Relaxed crystal structures

Rb2Ba2O3 (C2/m), relaxed in r2SCAN+rVV10:
{"group": "C2/m", "cell": {"a": 13.231, "b": 3.902, "c": 6.966, "beta": 100.77}, "sites": [["Rb", "4i", 0.1453, 0, 0.371], ["Ba", "4i", 0.3717, 0, 0.0886], ["O", "2a", 0, 0, 0], ["O", "4i", 0.2385, 0, 0.7788]]}

Rb2K2O(O2) (Pmmm), relaxed in r2SCAN+rVV10:
{"group": "Pmmm", "cell": {"a": 4.195, "b": 5.375, "c": 6.778}, "sites": [["Rb", "2r", 0, 0.5, 0.2499], ["K", "2s", 0.5, 0, 0.2375], ["O", "1a", 0, 0, 0], ["O", "2p", 0.5, 0.361, 0.5]]}

K2Na2O(O2) (Immm), relaxed in r2SCAN+rVV10:
{"group": "Immm", "cell": {"a": 3.604, "b": 7.066, "c": 9.584}, "sites": [["K", "4j", 0.5, 0, 0.1877], ["Na", "4g", 0, 0.3108, 0], ["O", "2a", 0, 0, 0], ["O", "4i", 0, 0, 0.4197]]}

Rb2Se2O3 (P-3m1), relaxed in r2SCAN:
{"group": "P-3m1", "cell": {"a": 6.529, "c": 9.015}, "sites": [["Rb", "1a", 0, 0, 0], ["Rb", "1b", 0, 0, 0.5], ["Rb", "2d", "1/3", "2/3", 0.8629], ["Se", "2d", "1/3", "2/3", 0.2467], ["Se", "2d", "1/3", "2/3", 0.4957], ["O", "6i", 0.1974, 0.8026, 0.177]]}

Ba2I2O3 (P-3m1), relaxed in r2SCAN+rVV10:
{"group": "P-3m1", "cell": {"a": 5.987, "c": 13.629}, "sites": [["Ba", "2c", 0, 0, 0.2547], ["Ba", "2d", "1/3", "2/3", 0.9393], ["I", "1a", 0, 0, 0], ["I", "1b", 0, 0, 0.5], ["I", "2d", "1/3", "2/3", 0.6897], ["O", "6i", 0.1479, 0.8521, 0.081]]}

Rb2K2O(O2) (C2/m), relaxed in r2SCAN+rVV10:
{"group": "C2/m", "cell": {"a": 8.428, "b": 4.152, "c": 8.886, "beta": 101.5}, "sites": [["Rb", "4i", 0.3592, 0, 0.1198], ["K", "4i", 0.1065, 0, 0.3735], ["O", "2a", 0, 0, 0], ["O", "4i", 0.424, 0, 0.4396]]}

Rb2K2O(O2) (Cmmm), relaxed in r2SCAN+rVV10:
{"group": "Cmmm", "cell": {"a": 9.04, "b": 9.709, "c": 4.107}, "sites": [["Rb", "4g", 0.3115, 0, 0], ["K", "4j", 0, 0.1676, 0.5], ["O", "2a", 0, 0, 0], ["O", "4j", 0, 0.4234, 0.5]]}

Rb2K2O(O2) (Cmmm), relaxed in r2SCAN:
{"group": "Cmmm", "cell": {"a": 9.131, "b": 9.772, "c": 4.123}, "sites": [["Rb", "4g", 0.3123, 0, 0], ["K", "4j", 0, 0.1674, 0.5], ["O", "2a", 0, 0, 0], ["O", "4j", 0, 0.4237, 0.5]]}
